Relaxed structures from a DFT study of O on As's site at the intrinsic stacking fault on (111) in AlAs (F-43m)

They can include metastable forms and reference structures, such as a clean host or a free molecule. Learned potentials proposed many of the starting structures, and made any amorphous part.

A guest at one site (Al96As95O, charge +1), relaxed in r2SCAN:
192
Lattice="12.0466 -6.9551 0 0 13.9102 0 0 0 26.2534" pbc="T T T"
Al 10.048 -3.455 0.001
Al 2.029 10.434 0.001
Al 11.561 6.678 0.177
As 3.92 0.051 2.286
As 2.001 3.373 2.286
As 10.009 -3.479 2.446
As 7.995 -0.004 2.433
As 12.027 -0.033 2.429
As 6.002 3.468 2.436
As 10.018 3.452 2.449
As 3.992 6.93 2.433
As 7.996 6.954 2.449
As 1.989 10.412 2.446
As 5.982 10.436 2.429
As 12.014 6.939 2.502
Al 12.028 -4.616 3.245
Al 5.946 -1.134 3.183
Al 1.988 5.721 3.183
Al 2.014 12.729 3.245
Al 10.005 -1.161 3.265
Al 3.988 2.306 3.254
Al 7.999 2.307 3.272
Al 12.031 2.287 3.263
Al 5.994 5.778 3.272
Al 9.972 5.76 3.298
Al 3.995 9.25 3.265
Al 7.994 9.279 3.263
As 12.036 -4.643 5.701
As 10.017 -1.163 5.717
As 5.976 -1.15 5.659
As 3.998 2.311 5.708
As 8.013 2.31 5.725
As 12.033 2.301 5.716
As 1.99 5.755 5.659
As 6.005 5.789 5.725
As 10.018 5.786 5.74
As 3.999 9.26 5.717
As 8.007 9.274 5.716
As 1.995 12.749 5.701
Al 7.991 -2.308 6.514
Al 12.03 -2.325 6.531
Al 6.002 1.15 6.536
Al 1.996 1.155 6.536
Al 10.022 1.152 6.548
Al 3.994 4.627 6.536
Al 12.039 4.623 6.533
Al 1.994 8.079 6.514
Al 6.006 8.107 6.548
Al 10.021 8.119 6.533
Al 3.999 11.585 6.531
Al 8.006 4.625 6.555
As 8.012 -2.314 8.978
As 12.038 -2.32 8.989
As 1.999 1.157 8.993
As 6.012 1.154 8.994
As 10.031 1.156 9.004
As 4.003 4.633 8.994
As 8.021 4.634 9.008
As 12.041 4.634 8.991
As 2 8.1 8.978
As 6.014 8.113 9.004
As 10.031 8.115 8.991
As 4.007 11.59 8.989
Al 10.025 -3.473 9.813
Al 4.006 -0.004 9.825
Al 8.02 -0.002 9.827
Al 12.042 -0.004 9.826
Al 1.998 3.475 9.825
Al 6.011 3.473 9.826
Al 10.034 3.476 9.828
Al 4.006 6.951 9.827
Al 8.025 6.956 9.828
Al 12.04 6.954 9.822
Al 2.002 10.423 9.813
Al 6.015 10.435 9.826
As 6.027 -3.47 12.295
As 10.04 -3.472 12.285
As 0.002 0.004 12.29
As 4.015 0.002 12.293
As 8.031 0.001 12.296
As 2.007 3.48 12.293
As 6.021 3.479 12.294
As 10.043 3.483 12.296
As 0.006 6.959 12.295
As 4.013 6.959 12.296
As 8.035 6.96 12.296
As 2.01 10.435 12.285
Al 10.045 -5.788 13.12
Al 4.016 -2.315 13.12
Al 8.039 -2.317 13.128
Al 2.009 1.163 13.119
Al 6.023 1.161 13.123
Al 10.042 1.162 13.115
Al 0.001 4.64 13.12
Al 4.015 4.64 13.123
Al 8.031 4.64 13.118
Al 2.01 8.125 13.128
Al 6.025 8.119 13.115
Al 0.007 11.597 13.12
As 10.057 -5.786 15.593
As 4.029 -2.308 15.593
As 8.059 -2.319 15.603
As 2.02 1.169 15.591
As 6.033 1.165 15.595
As 10.05 1.168 15.584
As 0.014 4.648 15.593
As 4.022 4.646 15.595
As 8.037 4.643 15.589
As 2.019 8.143 15.603
As 6.034 8.124 15.584
As 0.015 11.607 15.593
Al 6.041 -3.469 16.404
Al 10.071 -3.477 16.436
Al 0.019 0.014 16.417
Al 4.024 0.009 16.414
Al 8.046 0.006 16.404
Al 2.017 3.485 16.414
Al 6.029 3.484 16.413
Al 10.052 3.488 16.396
Al 0.014 6.97 16.404
Al 4.025 6.97 16.404
Al 8.044 6.965 16.396
Al 2.022 10.464 16.436
As 6.05 -3.465 18.867
As 10.099 -3.484 18.916
As 0.025 0.017 18.891
As 4.035 0.014 18.884
As 8.056 0.007 18.867
As 2.027 3.491 18.884
As 6.033 3.486 18.883
As 10.06 3.491 18.857
As 0.022 6.976 18.867
As 4.032 6.977 18.867
As 8.051 6.971 18.857
As 2.029 10.492 18.916
Al 8.06 -4.624 19.681
Al 6.048 -1.148 19.685
Al 10.068 -1.149 19.683
Al 4.022 2.325 19.704
Al 8.055 2.33 19.67
Al 2.028 5.816 19.685
Al 6.043 5.815 19.67
Al 10.055 5.808 19.669
Al 0.023 9.296 19.681
Al 4.036 9.297 19.683
Al 2.03 -1.091 19.769
Al 0.068 2.308 19.769
As 8.068 -4.621 22.146
As 6.04 -1.143 22.146
As 10.068 -1.148 22.145
As 8.074 2.335 22.132
As 2.027 5.807 22.146
As 6.057 5.829 22.132
As 10.053 5.807 22.133
As 0.03 9.302 22.146
As 4.037 9.297 22.145
As 4.047 2.339 22.181
As 2.036 -1.034 22.286
As 0.12 2.285 22.286
Al 10.077 -5.793 22.937
Al 6.071 1.185 22.941
Al 4.059 4.67 22.941
Al 0.019 11.628 22.937
Al 4.024 -2.299 22.966
Al 8.051 -2.299 22.951
Al 10.071 1.171 22.955
Al 0.019 4.639 22.966
Al 8.046 4.648 22.951
Al 2.032 8.126 22.951
Al 6.047 8.14 22.955
Al 2.167 1.254 23.328
O 2.485 1.437 25.227
As 8.025 -2.325 25.412
As 3.94 -2.162 25.416
As 10.044 1.092 25.415
As 6.001 1.186 25.394
As 0.095 4.497 25.416
As 4.025 4.608 25.394
As 8.043 4.646 25.415
As 12.033 4.573 25.405
As 1.997 8.116 25.412
As 9.975 8.139 25.405
As 5.965 8.157 25.415
Al 3.807 0.284 26.035
Al 2.147 3.159 26.035
Al 5.965 -3.403 26.233
Al 7.994 -0.014 26.236
Al 6.041 3.491 26.229
Al 0.033 6.872 26.233
Al 3.983 6.934 26.236
Al 10.004 3.408 26.251
Al 7.952 6.964 26.251

A guest at one site (Al96As95O, charge +1), relaxed in r2SCAN:
192
Lattice="12.0466 -6.9551 0 0 13.9102 0 0 0 26.2534" pbc="T T T"
Al 8.109 0.008 0.001
Al 6.012 3.498 0.005
Al 1.985 10.433 0.005
Al 6.056 10.362 0.001
Al 4.499 -0.279 0.18
As 0.094 0.05 2.29
As 2.012 3.372 2.29
As 10.058 -3.488 2.439
As 6.051 3.474 2.449
As 10.078 3.48 2.432
As 0.022 6.929 2.436
As 4.033 6.921 2.432
As 8.065 6.95 2.436
As 2.025 10.411 2.449
As 4.046 -0.017 2.505
As 8.065 -0.003 2.452
As 6.043 10.406 2.452
Al 4.032 2.338 3.248
Al 2.026 5.72 3.186
Al 10.114 5.82 3.186
Al 1.999 12.728 3.248
Al 8.062 -4.65 3.275
Al 6.089 -1.196 3.301
Al 10.066 -1.178 3.275
Al 0.025 2.304 3.258
Al 8.067 2.323 3.267
Al 6.055 5.793 3.268
Al 0.019 9.248 3.268
Al 4.03 9.241 3.267
As 8.047 -4.646 5.729
As 2.019 -1.162 5.704
As 6.043 -1.17 5.743
As 10.056 -1.168 5.729
As 0.016 2.31 5.711
As 4.024 2.311 5.704
As 8.054 2.318 5.719
As 2.024 5.753 5.663
As 6.044 5.791 5.721
As 10.084 5.804 5.663
As 0.015 9.259 5.721
As 4.028 9.255 5.719
Al 10.059 -5.806 6.539
Al 2.018 1.154 6.54
Al 6.039 1.163 6.537
Al 0.02 4.626 6.539
Al 4.03 4.629 6.534
Al 8.069 4.646 6.518
Al 2.02 8.078 6.518
Al 0.015 11.584 6.534
Al 4.021 11.577 6.537
Al 8.055 -2.331 6.558
Al 10.054 1.151 6.551
Al 6.039 8.106 6.551
As 10.049 -5.802 8.997
As 8.039 -2.322 9.011
As 2.015 1.156 8.996
As 6.029 1.159 8.994
As 10.046 1.157 9.007
As 0.011 4.632 8.997
As 4.022 4.634 8.993
As 8.048 4.64 8.982
As 2.014 8.099 8.982
As 6.03 8.11 9.007
As 0.007 11.588 8.993
As 4.019 11.588 8.994
Al 6.026 -3.48 9.831
Al 10.05 -3.483 9.83
Al 0.008 -0.005 9.828
Al 4.021 -0.002 9.825
Al 8.035 0 9.831
Al 2.016 3.474 9.828
Al 6.036 3.481 9.817
Al 10.045 3.478 9.829
Al 0.008 6.95 9.831
Al 4.019 6.95 9.829
Al 8.04 6.952 9.831
Al 2.012 10.422 9.817
As 12.045 -6.954 12.297
As 6.017 -3.473 12.299
As 10.039 -3.477 12.298
As 4.012 0.003 12.294
As 8.025 0.004 12.299
As 2.006 3.479 12.297
As 6.02 3.482 12.288
As 10.033 3.484 12.299
As 0 6.958 12.3
As 4.008 6.958 12.299
As 8.029 6.955 12.3
As 2.003 10.434 12.288
Al 10.037 -5.795 13.126
Al 4.006 -2.314 13.123
Al 8.029 -2.317 13.122
Al 12.045 -2.316 13.126
Al 2.004 1.162 13.123
Al 6.015 1.166 13.123
Al 10.035 1.163 13.119
Al 4.013 4.639 13.124
Al 8.021 4.637 13.131
Al 12.044 4.639 13.124
Al 2.003 8.124 13.131
Al 6.018 8.116 13.119
As 3.999 -2.304 15.597
As 8.024 -2.314 15.593
As 12.038 -2.31 15.598
As 1.993 1.168 15.595
As 6.003 1.168 15.597
As 10.026 1.168 15.588
As 4 4.646 15.597
As 8.001 4.635 15.606
As 12.031 4.646 15.597
As 1.995 8.142 15.606
As 6.01 8.122 15.588
As 10.028 8.119 15.598
Al 12.037 -6.948 16.418
Al 6.009 -3.468 16.399
Al 10.032 -3.473 16.417
Al 3.995 0.012 16.421
Al 8.017 0.009 16.399
Al 12.035 0.013 16.407
Al 1.997 3.484 16.418
Al 5.99 3.477 16.44
Al 10.02 3.485 16.408
Al 4 6.969 16.408
Al 8.014 6.96 16.407
Al 1.992 10.463 16.44
As 12.026 -6.942 18.888
As 6 -3.465 18.861
As 10.028 -3.471 18.886
As 3.989 0.016 18.894
As 8.009 0.014 18.861
As 12.029 0.021 18.87
As 1.986 3.49 18.888
As 5.962 3.469 18.919
As 10.01 3.489 18.871
As 3.992 6.975 18.871
As 8.004 6.961 18.87
As 1.984 10.491 18.919
Al 12.039 -4.632 19.707
Al 6.005 -1.148 19.673
Al 10.017 -1.141 19.673
Al 8.001 2.33 19.685
Al 12.024 2.341 19.687
Al 1.986 5.815 19.688
Al 5.993 5.805 19.687
Al 10.012 5.806 19.688
Al 3.991 9.295 19.685
Al 8.005 9.284 19.673
Al 1.984 -1.092 19.772
Al 3.946 2.306 19.772
As 6.008 -1.15 22.137
As 10.004 -1.128 22.135
As 7.992 2.333 22.15
As 12.023 2.341 22.149
As 1.987 5.805 22.149
As 5.992 5.806 22.149
As 10.021 5.81 22.149
As 3.984 9.3 22.15
As 7.987 9.289 22.135
As 12.014 -4.617 22.185
As 1.977 -1.035 22.289
As 3.893 2.284 22.289
Al 3.995 -2.284 22.941
Al 12.001 -2.287 22.945
Al 5.983 1.161 22.941
Al 9.989 8.139 22.945
Al 8.014 -2.308 22.954
Al 10.014 1.184 22.959
Al 3.995 4.638 22.97
Al 8.009 4.655 22.954
Al 12.036 4.655 22.97
Al 1.982 8.125 22.954
Al 5.99 8.125 22.958
Al 1.847 1.253 23.332
O 1.529 1.436 25.231
As 10.059 -5.77 25.397
As 8.017 -2.31 25.418
As 12.035 -2.348 25.397
As 6.086 1.183 25.409
As 10.095 1.201 25.418
As 3.919 4.496 25.419
As 8.035 4.629 25.415
As 6.016 8.046 25.418
As 2.017 8.115 25.415
As 4.027 11.527 25.409
As 0.074 11.747 25.419
Al 0.207 0.282 26.039
Al 1.867 3.158 26.039
Al 10.02 -3.466 26.233
Al 10.095 3.551 26.237
Al 0.031 6.933 26.239
Al 3.98 6.87 26.237
Al 8.066 6.94 26.239
